Relaxed structures from a DFT study of an O vacancy near the interface of amorphous HfO2 on amorphous InGa3Zn2O8

They can include metastable forms and reference structures, such as a clean host or a free molecule. Learned potentials proposed many of the starting structures, and made any amorphous part.

A reaction's end (Ga30HHf40In10O159Zn20, charge +1), relaxed in r2SCAN:
260
Lattice="11 0 0 0 11 0 0 0 25.96" pbc="T T T"
O 6.25 8.414 0.02
Ga 0.851 4.843 0.197
O 0.621 1.33 0.381
Ga 1.798 9.369 0.553
O 4.506 5.739 0.742
O 4.249 10.988 0.66
O 10.274 5.846 0.95
O 0.446 8.132 0.868
O 3.424 8.453 0.913
Zn 4.772 1.88 0.98
In 9.736 2.437 1.091
O 7.718 9.951 1.314
Zn 7.297 0.847 1.694
O 1.823 5.525 1.673
O 7.17 5.855 1.72
Zn 7.071 7.969 1.775
In 9.805 9.789 1.812
O 1.076 10.387 1.956
Ga 1.417 1.3 2.12
O 6.222 2.619 2.143
Zn 5.7 4.565 2.068
Ga 4.489 9.767 2.081
O 3.166 2.03 2.174
Ga 0.51 6.792 2.27
O 0.602 3.045 2.364
O 9.003 7.765 2.354
O 9.355 0.848 2.452
Ga 8.891 5.629 2.534
In 3.47 6.755 2.462
O 8.919 3.735 2.563
Zn 2.623 3.84 2.692
O 5.782 0.049 2.927
O 5.229 8.071 2.854
O 1.726 7.864 3.153
O 4.234 4.872 3.375
O 3.378 10.176 3.505
Zn 7.552 2.88 3.608
O 10.595 5.816 3.561
Zn 4.09 1.028 3.692
Ga 1.539 9.672 3.732
Ga 0.146 4.077 3.857
O 10.307 9.638 3.98
O 1.182 0.77 4.069
O 8.198 6.036 4.322
Ga 6.757 10.628 4.402
In 10.087 0.786 4.478
In 9.064 7.95 4.498
O 1.877 4.246 4.575
Ga 5.455 7.851 4.699
O 7.097 8.876 4.708
O 8.011 0.972 4.887
O 3.48 6.866 4.854
O 10.245 2.949 5.007
O 6.666 3.525 5.148
O 3.704 2.057 5.219
Ga 3.455 5.018 5.156
Ga 7.249 5.174 5.587
O 1.632 9.304 5.586
O 5.895 6.395 5.707
O 5.808 0.279 5.855
In 1.913 1.361 5.965
Ga 2.75 7.989 6.089
Zn 5.07 2.946 6.176
O 4.566 8.679 6.311
O 9.735 7.935 6.469
O 10.809 0.354 6.552
Ga 7.35 1.14 6.664
Zn 0.025 9.352 6.655
Ga 10.452 3.443 6.752
O 4.06 4.54 6.863
Ga 4.686 10.407 6.988
O 10.615 5.204 7.141
O 3.024 0.103 7.335
O 1.065 2.715 7.305
O 7.991 5.17 7.316
Zn 5.626 7.2 7.387
O 6.309 2.339 7.588
O 9.107 2.419 7.584
Ga 9.203 6.577 7.576
O 2.107 7.329 7.678
O 8.245 10.808 7.666
Ga 9.842 0.745 8.098
Zn 1.049 5.744 8.189
O 7.387 7.645 8.168
O 5.718 10.455 8.495
Ga 7.33 9.444 8.629
O 0.57 9.647 8.582
In 7.697 3.589 8.744
Ga 4.237 4.655 8.797
Ga 2.251 10.37 8.841
O 4.598 6.656 8.913
Zn 1.816 2.634 8.995
Zn 5.47 1.531 9.176
O 3.805 2.853 9.168
O 10.266 6.75 9.202
Ga 2.909 7.38 9.405
O 3.492 9.181 9.518
O 6.041 4.633 9.6
O 2.433 5.434 9.579
Ga 10.929 8.463 9.843
O 9.153 9.211 9.765
O 9.835 0.718 9.945
H 9.438 10.174 9.86
O 1.938 0.77 9.954
O 7.225 2.008 10.128
In 6.397 6.665 10.166
O 6.463 8.89 10.355
O 8.86 4.121 10.601
O 1.455 7.765 10.637
Ga 4.854 9.885 10.636
O 1.203 3.175 10.737
Ga 9.553 5.863 10.746
O 4.853 0.705 10.787
Zn 0.449 0.366 11.079
Ga 8.041 0.588 11.06
O 8.235 7.021 11.141
In 3.301 2 11.223
Ga 1.911 4.853 11.407
Ga 8.024 9.014 11.491
Zn 7.207 3.251 11.674
O 3.589 4.038 11.719
O 0.018 5.338 11.698
O 0.034 9.542 11.834
O 5.236 6.671 11.902
In 10.387 3.185 11.971
O 4.546 9.376 12.357
Ga 4.827 5.051 12.538
Ga 1.102 8.035 12.516
O 7.838 1.577 12.646
O 10.857 1.289 12.717
O 2.1 6.306 12.844
O 2.731 0.898 12.892
O 6.286 4.069 13.059
Zn 5.767 8.11 13.175
O 7.633 8.64 13.234
O 1.238 3.65 13.348
O 10.561 7.37 13.422
Zn 10.28 10.452 13.424
Zn 3.444 10.196 13.601
O 9.655 4.14 13.781
Hf 0.241 5.475 13.897
O 2.087 8.612 14.045
Hf 1.483 1.845 14.123
Hf 7.267 0.913 14.434
O 4.295 5.252 14.365
Zn 8.928 7.736 14.409
Hf 3.174 6.936 14.711
O 8.879 10.732 14.757
O 5.573 2.066 14.884
O 4.951 7.924 14.93
O 0.516 10.85 14.994
Hf 5.701 4.064 15.125
O 5.987 10.592 15.348
O 1.671 5.654 15.375
O 8.367 2.182 15.504
O 2.9 2.352 15.529
O 3.23 10.539 15.49
O 7.302 5.104 15.65
O 10.108 5.911 15.621
O 0.275 2.253 15.734
Hf 9.115 4.138 15.837
O 7.981 7.977 16.047
Hf 9.917 0.859 16.147
Hf 4.46 0.941 16.217
Hf 1.515 9.475 16.156
Hf 6.141 8.835 16.445
O 2.695 7.705 16.59
O 10.978 8.093 16.683
O 5.361 4.006 17.098
O 10.931 4.114 17.112
Hf 0.678 6.195 17.091
Hf 1.759 2.991 17.169
O 10.169 10.372 17.489
O 5.909 1.213 17.631
O 5.471 7.181 17.559
O 8.413 4.258 17.745
Hf 9.129 8.491 17.719
O 9.472 1.8 17.929
O 3.455 1.891 17.924
Hf 6.819 5.602 17.858
O 4.903 9.722 17.917
O 7.481 9.694 17.893
O 2.131 10.131 17.874
O 2.17 4.824 18.019
Hf 3.657 8.078 18.445
O 0.998 1.76 18.551
O 8.231 6.859 18.644
Hf 5.246 2.837 18.837
Hf 10.021 3.628 18.935
O 10.733 5.773 18.921
O 1.637 7.513 18.978
Hf 6.386 10.942 19.225
Hf 10.051 0.387 19.276
Hf 2.645 0.494 19.35
O 6.082 4.747 19.489
O 10.119 8.46 19.531
O 3.822 6.455 19.682
O 6.893 2.088 19.811
Hf 1.759 5.615 19.929
O 4.603 0.931 20.002
O 3.223 9.422 20.087
O 8.329 10.799 20.122
O 0.765 10.781 20.2
O 0.708 3.892 20.32
O 8.837 4.534 20.293
O 9.845 2.06 20.475
O 4.152 3.445 20.453
Hf 9.448 6.513 20.452
Hf 0.95 8.765 20.521
O 6.107 9.742 20.925
O 2.337 1.609 21.14
Hf 4.715 5.327 21.211
Hf 7.566 3.27 21.294
O 0.388 6.794 21.272
O 8.021 7.685 21.307
Hf 0.533 2.287 21.546
O 2.632 5.586 21.754
Hf 8.07 9.628 21.81
Hf 4.345 9.045 21.873
O 10.239 9.46 21.93
Hf 4.182 2.013 22.02
O 6.613 4.907 22.022
O 5.267 7.183 22.029
O 2.267 8.433 22.15
O 6.198 2.144 22.512
O 9.127 5.745 22.494
O 4.205 10.963 22.523
O 8.681 2.818 22.928
O 4.219 3.979 22.919
Hf 7.22 6.684 22.96
O 0.463 3.481 23.131
Hf 1.614 6.76 23.089
O 0.406 0.935 23.237
O 7.157 8.717 23.485
O 8.642 10.767 23.48
Hf 10.638 10.149 23.736
Hf 9.646 4.373 23.862
O 3.154 1.718 24.02
O 0.323 8.206 23.975
O 4.253 8.923 24.017
Hf 7.091 2.207 24.407
O 3.082 6.358 24.418
O 0.294 5.79 24.517
O 5.778 5.971 24.479
Hf 3.906 10.861 24.56
O 6.055 0.319 24.702
Hf 1.255 2.177 24.67
Hf 4.125 4.483 24.805
O 8.438 6.633 24.758
O 1.903 10.298 24.95
O 8.014 3.949 25.045
Hf 7.481 9.956 25.146
O 5.415 3.008 25.41
Hf 10.174 7.357 25.395
Hf 4.615 7.46 25.359
O 10.657 3.496 25.523
O 2.314 3.818 25.486
O 9.581 9.42 25.482
Zn 7.193 5.493 25.817
O 8.203 1.297 25.883

A reaction's end (Ga30HHf40In10O159Zn20, charge +1), relaxed in r2SCAN:
260
Lattice="11 0 0 0 11 0 0 0 25.96" pbc="T T T"
Ga 0.881 4.806 0.226
O 0.673 1.325 0.344
Ga 1.859 9.325 0.54
O 4.557 5.718 0.719
O 4.337 10.976 0.652
O 0.594 8.01 0.794
O 3.506 8.445 0.897
Zn 4.812 1.877 0.985
O 10.309 5.802 0.957
In 9.736 2.441 1.064
O 7.724 9.95 1.324
Zn 7.316 0.842 1.733
O 1.886 5.503 1.679
O 7.225 5.86 1.704
Zn 7.126 7.961 1.779
In 9.825 9.812 1.81
O 1.079 10.358 1.899
Ga 1.442 1.309 2.092
Zn 5.776 4.562 2.088
Ga 4.564 9.771 2.09
O 3.2 2.034 2.16
O 6.253 2.609 2.154
O 0.626 3.061 2.336
Ga 0.557 6.765 2.268
O 9.084 7.773 2.31
O 9.383 0.856 2.43
O 8.902 3.703 2.541
Ga 8.932 5.584 2.539
In 3.521 6.772 2.451
Zn 2.7 3.847 2.688
O 5.298 8.078 2.84
O 5.819 0.054 3.006
O 1.756 7.854 3.152
O 4.311 4.909 3.367
O 3.387 10.176 3.448
O 10.63 5.796 3.556
Zn 4.099 1.021 3.693
Zn 7.585 2.852 3.654
Ga 1.548 9.675 3.688
Ga 0.238 4.077 3.874
O 1.223 0.788 4.01
O 10.365 9.645 3.951
O 8.21 6.031 4.299
In 10.135 0.812 4.456
O 1.972 4.298 4.543
In 9.11 7.943 4.458
Ga 6.796 10.665 4.501
Ga 5.54 7.857 4.692
O 7.162 8.897 4.689
O 3.588 6.94 4.837
O 8.069 1.012 4.894
O 10.293 2.976 5.001
Ga 3.547 5.076 5.143
O 6.703 3.516 5.192
O 3.754 1.991 5.261
O 1.713 9.385 5.549
Ga 7.304 5.169 5.622
O 5.969 6.421 5.729
O 5.959 0.304 6.018
In 1.953 1.261 5.973
Ga 2.873 8.105 6.055
Zn 5.122 2.899 6.225
O 4.682 8.75 6.332
O 9.787 7.928 6.41
O 10.871 0.325 6.471
Zn 0.097 9.315 6.615
Ga 7.546 1.235 6.742
Ga 10.459 3.441 6.774
O 4.13 4.546 6.819
O 10.664 5.212 7.136
Ga 4.823 10.434 7.13
O 1.059 2.643 7.279
O 8.044 5.17 7.337
O 3.124 0.082 7.375
Zn 5.739 7.273 7.394
O 9.103 2.343 7.517
Ga 9.235 6.597 7.55
O 2.195 7.46 7.627
O 6.391 2.348 7.696
O 8.351 10.804 7.716
Ga 10.004 0.673 8.092
Zn 1.098 5.897 8.092
O 7.459 7.689 8.228
O 0.587 9.761 8.525
Ga 4.258 4.668 8.742
O 5.795 10.5 8.714
Ga 7.526 9.478 8.788
In 7.759 3.549 8.896
O 4.663 6.746 8.899
Ga 2.291 10.412 8.878
Zn 1.82 2.636 8.961
O 3.817 2.864 9.115
O 10.345 6.966 9.096
Zn 5.44 1.639 9.207
O 2.516 5.464 9.424
Ga 2.979 7.465 9.365
O 6.034 4.629 9.526
O 3.554 9.279 9.626
O 10.194 0.997 9.867
Ga 10.942 8.694 9.892
O 2.016 0.817 9.968
O 9.083 9.351 9.964
O 9.321 4.18 10.103
In 6.41 6.617 10.142
O 7.51 1.922 10.418
Ga 9.759 5.899 10.513
O 1.52 7.702 10.529
O 6.578 8.897 10.506
Ga 5.019 10.025 10.601
O 1.33 3.27 10.712
O 4.929 0.946 10.94
Ga 8.792 0.636 11.03
O 8.289 6.764 11.12
Ga 2.01 5.013 11.249
Zn 0.636 0.336 11.293
In 3.179 2.125 11.273
Ga 8.243 8.595 11.438
O 3.634 4.146 11.636
O 0.149 5.422 11.596
O 0.167 9.484 11.619
In 10.399 3.312 11.735
Zn 6.384 2.076 12.007
O 5.41 6.631 11.976
Ga 1.105 8.035 12.429
O 4.753 9.652 12.41
O 10.543 1.422 12.528
Ga 4.928 4.987 12.56
O 2.31 0.884 12.756
O 2.178 6.314 12.791
O 6.094 3.65 13.025
Zn 5.821 8.167 13.147
H 5.738 10.973 13.131
O 7.806 8.686 13.208
Zn 8.222 10.68 13.171
O 10.571 7.354 13.324
Zn 3.216 10.209 13.337
O 6.419 0.635 13.411
O 1.157 3.611 13.411
O 9.566 4.351 13.533
Hf 0.293 5.466 13.791
O 2.078 8.572 13.975
Hf 1.012 1.775 14.097
O 4.38 5.23 14.364
Zn 9.075 7.595 14.494
Hf 3.231 6.92 14.664
O 5.049 7.856 14.882
Hf 5.791 3.939 15.121
O 0.345 10.889 15.082
O 8.348 10.902 15.133
O 4.906 2.024 15.228
O 10.299 2.328 15.197
O 2.904 10.573 15.166
O 7.533 2.695 15.26
O 1.704 5.722 15.325
Hf 6.637 0.944 15.576
Hf 9.074 4.046 15.563
O 7.241 5.247 15.632
O 10.124 5.838 15.551
O 5.406 10.376 15.704
O 2.208 2.1 15.784
O 8.024 7.993 16.02
Hf 9.832 0.661 16.137
Hf 1.451 9.502 16.124
Hf 3.841 0.74 16.399
Hf 6.132 8.663 16.503
O 2.768 7.828 16.561
O 10.963 8.027 16.621
O 0.024 3.958 17.005
Hf 0.639 6.128 17.005
O 5.45 3.97 17.137
O 5.881 1.116 17.543
Hf 1.798 3.069 17.465
O 5.444 7.031 17.515
O 10.399 10.274 17.548
O 8.487 4.203 17.581
O 2.414 10.493 17.623
Hf 9.166 8.461 17.722
Hf 6.871 5.5 17.769
O 7.571 9.758 17.811
O 9.333 1.666 17.855
O 2.225 4.984 17.991
O 3.442 1.983 18.109
O 5.064 9.474 18.218
Hf 3.697 7.955 18.457
O 0.841 1.74 18.601
O 8.236 6.84 18.593
Hf 5.318 2.809 18.843
Hf 9.979 3.552 18.804
O 10.727 5.719 18.835
O 1.654 7.56 18.982
Hf 10.071 0.364 19.267
Hf 6.406 10.833 19.27
Hf 2.673 0.448 19.472
O 6.145 4.675 19.494
O 10.13 8.393 19.542
O 3.837 6.401 19.716
O 6.947 2.01 19.771
Hf 1.75 5.644 19.927
O 4.647 0.858 20.015
O 3.165 9.423 20.073
O 8.369 10.72 20.129
O 0.77 3.859 20.181
O 8.84 4.48 20.18
O 0.795 10.719 20.157
Hf 9.452 6.459 20.389
O 9.821 2.056 20.455
O 4.225 3.39 20.471
Hf 0.953 8.726 20.567
O 6.157 9.724 21.01
O 2.341 1.636 21.152
Hf 4.753 5.268 21.224
O 0.398 6.739 21.248
Hf 7.616 3.228 21.258
O 8.058 7.651 21.283
Hf 0.523 2.341 21.515
O 2.637 5.521 21.746
Hf 8.138 9.583 21.84
Hf 4.357 9.002 21.88
O 10.303 9.449 21.939
Hf 4.22 1.993 22.046
O 6.652 4.856 22.019
O 5.309 7.149 22.019
O 2.306 8.36 22.154
O 9.155 5.667 22.394
O 6.231 2.102 22.48
O 4.167 10.93 22.505
O 8.691 2.827 22.935
O 4.257 3.96 22.928
Hf 7.276 6.634 22.926
O 0.469 3.514 23.09
Hf 1.643 6.686 23.1
O 0.441 0.936 23.204
O 7.301 8.643 23.527
O 8.714 10.743 23.498
Hf 10.705 10.137 23.754
Hf 9.632 4.408 23.893
O 0.33 8.163 23.948
O 3.192 1.699 24.027
O 4.33 8.903 23.997
Hf 7.127 2.167 24.389
O 3.143 6.346 24.395
O 0.339 5.762 24.532
O 5.843 5.941 24.466
O 6.087 0.274 24.635
Hf 1.279 2.185 24.637
Hf 3.942 10.839 24.556
O 8.563 6.423 24.686
Hf 4.169 4.465 24.823
O 1.944 10.245 24.925
O 8.055 3.861 25.116
Hf 7.531 9.959 25.163
Hf 4.689 7.437 25.348
O 5.449 2.97 25.392
Hf 10.22 7.333 25.404
O 10.689 3.472 25.497
O 2.347 3.811 25.471
O 9.642 9.389 25.517
Zn 7.23 5.442 25.816
O 8.21 1.22 25.866
O 6.337 8.372 25.956

A reaction's end (Ga30HHf40In10O159Zn20, charge +1), relaxed in r2SCAN:
260
Lattice="11 0 0 0 11 0 0 0 25.96" pbc="T T T"
O 6.283 8.402 0.007
Ga 0.857 4.843 0.211
O 0.632 1.339 0.379
Ga 1.811 9.365 0.556
O 4.517 5.741 0.729
O 4.274 10.988 0.658
O 0.493 8.097 0.845
O 3.444 8.457 0.912
Zn 4.774 1.885 0.99
O 10.277 5.842 0.954
In 9.734 2.44 1.093
O 7.711 9.959 1.318
Zn 7.294 0.851 1.712
O 1.836 5.526 1.68
O 7.181 5.868 1.719
Zn 7.083 7.976 1.786
In 9.802 9.801 1.827
O 1.059 10.382 1.944
Ga 1.412 1.306 2.127
O 6.227 2.618 2.139
Zn 5.724 4.57 2.089
Ga 4.505 9.775 2.091
O 3.167 2.033 2.178
Ga 0.513 6.789 2.276
O 0.604 3.053 2.369
O 9.027 7.78 2.351
O 9.359 0.852 2.454
O 8.895 3.726 2.55
Ga 8.896 5.613 2.54
In 3.475 6.768 2.466
Zn 2.647 3.846 2.702
O 5.241 8.08 2.855
O 5.782 0.055 2.963
O 1.719 7.868 3.162
O 4.256 4.899 3.376
O 3.365 10.174 3.489
Zn 7.559 2.858 3.626
O 10.596 5.807 3.562
Zn 4.074 1.022 3.706
Ga 1.526 9.677 3.731
Ga 0.182 4.082 3.879
O 10.314 9.643 3.995
O 1.185 0.766 4.064
O 8.19 6.04 4.313
Ga 6.759 10.647 4.446
In 10.095 0.796 4.492
In 9.069 7.947 4.504
O 1.912 4.285 4.564
Ga 5.466 7.864 4.707
O 7.109 8.886 4.705
O 8.02 1 4.883
O 3.494 6.901 4.859
O 10.255 2.956 5.003
O 6.633 3.531 5.129
O 3.69 2.013 5.249
Ga 3.487 5.05 5.166
Ga 7.239 5.168 5.577
O 1.645 9.345 5.596
O 5.901 6.406 5.711
O 5.865 0.279 5.932
In 1.918 1.263 6.004
Ga 2.769 8.029 6.1
Zn 5.062 2.913 6.187
O 4.589 8.691 6.33
O 9.742 7.921 6.476
O 10.819 0.358 6.566
Ga 7.441 1.177 6.699
Zn 0.02 9.354 6.656
Ga 10.463 3.408 6.763
O 4.09 4.547 6.859
O 10.612 5.173 7.149
Ga 4.764 10.393 7.071
O 1.081 2.685 7.297
O 7.994 5.141 7.295
O 3.083 0.072 7.387
Zn 5.629 7.202 7.401
O 6.319 2.343 7.593
O 9.096 2.365 7.552
Ga 9.19 6.559 7.583
O 2.096 7.372 7.679
O 8.297 10.804 7.675
Ga 9.885 0.688 8.189
Zn 1.012 5.792 8.203
O 7.391 7.593 8.19
O 0.539 9.744 8.59
O 5.793 10.379 8.582
In 7.724 3.581 8.739
Ga 7.48 9.403 8.682
Ga 4.264 4.669 8.795
O 4.601 6.654 8.931
Ga 2.268 10.359 8.879
Zn 1.836 2.634 8.982
Zn 5.501 1.551 9.189
O 3.817 2.876 9.16
O 10.259 6.738 9.196
Ga 2.894 7.39 9.41
O 6.071 4.635 9.623
O 2.423 5.462 9.573
O 3.501 9.173 9.57
Ga 10.823 8.551 9.822
O 9.094 9.186 9.751
O 1.95 0.77 9.973
O 9.905 1.032 10.017
O 7.26 1.981 10.11
In 6.442 6.673 10.169
O 6.517 8.857 10.436
O 8.861 4.144 10.591
O 1.382 7.809 10.591
Ga 4.937 9.903 10.597
O 1.249 3.173 10.737
O 4.846 0.724 10.769
Ga 9.572 5.883 10.755
Ga 8.222 0.6 11.012
Zn 0.436 0.343 11.062
In 3.297 2.004 11.22
O 8.254 7.004 11.258
Ga 1.939 4.859 11.37
Ga 8.162 9.026 11.418
Zn 7.199 3.243 11.633
O 3.614 4.044 11.698
O 0.039 5.298 11.68
O 0.01 9.554 11.847
In 10.383 3.145 11.876
O 5.278 6.656 11.916
O 4.65 9.454 12.36
Ga 4.85 5.033 12.529
Ga 1.096 8.037 12.471
O 7.894 1.608 12.611
O 10.882 1.302 12.732
O 2.125 6.305 12.804
O 2.749 0.913 12.91
O 6.291 4.028 13.067
Zn 5.737 8.093 13.147
O 7.722 8.575 13.286
O 1.295 3.64 13.357
O 10.596 7.326 13.39
Zn 10.259 10.482 13.395
Zn 3.458 10.203 13.564
O 9.699 4.099 13.772
Hf 0.283 5.42 13.85
H 7.836 9.359 13.863
O 2.101 8.617 13.996
Hf 1.473 1.842 14.116
Hf 7.21 1.016 14.374
O 4.298 5.263 14.354
Zn 9.145 7.498 14.643
Hf 3.167 6.943 14.68
O 8.777 10.73 14.669
O 5.52 2.087 14.901
O 4.955 7.927 14.915
O 0.439 10.804 15.003
Hf 5.696 4.087 15.127
O 6.003 10.604 15.301
O 1.667 5.675 15.357
O 8.337 2.195 15.488
O 3.212 10.533 15.463
O 2.878 2.33 15.557
O 7.312 5.119 15.628
O 10.091 5.924 15.583
O 0.253 2.209 15.748
Hf 9.121 4.126 15.815
O 7.98 8.035 16.037
Hf 9.861 0.837 16.114
Hf 1.519 9.479 16.133
Hf 4.438 0.921 16.234
Hf 6.11 8.861 16.444
O 2.68 7.708 16.574
O 10.942 8.1 16.664
O 5.366 4.022 17.099
O 10.929 4.137 17.067
Hf 0.689 6.215 17.086
Hf 1.74 2.983 17.169
O 10.08 10.386 17.49
O 5.901 1.218 17.633
O 5.465 7.197 17.559
O 8.412 4.27 17.722
Hf 9.097 8.511 17.753
O 4.835 9.756 17.843
O 9.475 1.825 17.894
O 3.442 1.896 17.94
Hf 6.813 5.606 17.859
O 7.422 9.677 17.927
O 2.073 10.176 17.851
O 2.161 4.827 18.009
Hf 3.647 8.076 18.435
O 0.972 1.781 18.576
O 8.22 6.861 18.642
Hf 5.239 2.846 18.837
Hf 10.019 3.649 18.916
O 10.728 5.776 18.9
O 1.631 7.515 18.953
Hf 6.396 10.975 19.25
Hf 10.064 0.43 19.26
Hf 2.638 0.5 19.359
O 6.072 4.756 19.484
O 10.121 8.453 19.531
O 3.816 6.462 19.679
O 6.891 2.092 19.807
Hf 1.761 5.621 19.926
O 4.601 0.934 20.006
O 3.219 9.427 20.064
O 8.348 10.813 20.117
O 0.757 10.785 20.196
O 0.698 3.91 20.317
O 8.822 4.542 20.263
Hf 9.452 6.509 20.45
O 9.827 2.09 20.47
O 4.151 3.45 20.453
Hf 0.945 8.769 20.52
O 6.116 9.756 20.931
O 2.328 1.626 21.138
Hf 4.718 5.33 21.215
Hf 7.583 3.268 21.299
O 0.397 6.796 21.259
O 8.028 7.689 21.296
Hf 0.521 2.31 21.551
O 2.634 5.586 21.75
Hf 8.091 9.63 21.81
Hf 4.346 9.048 21.87
O 10.255 9.459 21.93
Hf 4.179 2.021 22.026
O 6.621 4.907 22.014
O 5.277 7.19 22.019
O 2.274 8.433 22.138
O 6.201 2.147 22.503
O 9.138 5.734 22.461
O 4.191 10.966 22.515
O 8.681 2.836 22.941
O 4.226 3.988 22.919
Hf 7.234 6.682 22.951
O 0.455 3.497 23.133
Hf 1.622 6.758 23.091
O 0.411 0.943 23.233
O 7.205 8.707 23.492
O 8.662 10.769 23.478
Hf 10.652 10.152 23.741
Hf 9.632 4.404 23.89
O 3.155 1.722 24.017
O 0.325 8.203 23.966
O 4.274 8.927 24.009
Hf 7.09 2.203 24.409
O 3.098 6.37 24.406
O 0.308 5.793 24.522
O 5.795 5.975 24.469
Hf 3.911 10.864 24.559
O 6.058 0.312 24.678
Hf 1.255 2.19 24.669
O 8.483 6.553 24.73
Hf 4.134 4.489 24.813
O 1.913 10.29 24.948
O 8.014 3.928 25.076
Hf 7.493 9.97 25.153
O 5.412 3.001 25.404
Hf 10.187 7.359 25.4
Hf 4.634 7.465 25.36
O 10.659 3.501 25.526
O 2.32 3.827 25.483
O 9.592 9.414 25.49
Zn 7.192 5.488 25.821
O 8.199 1.272 25.875
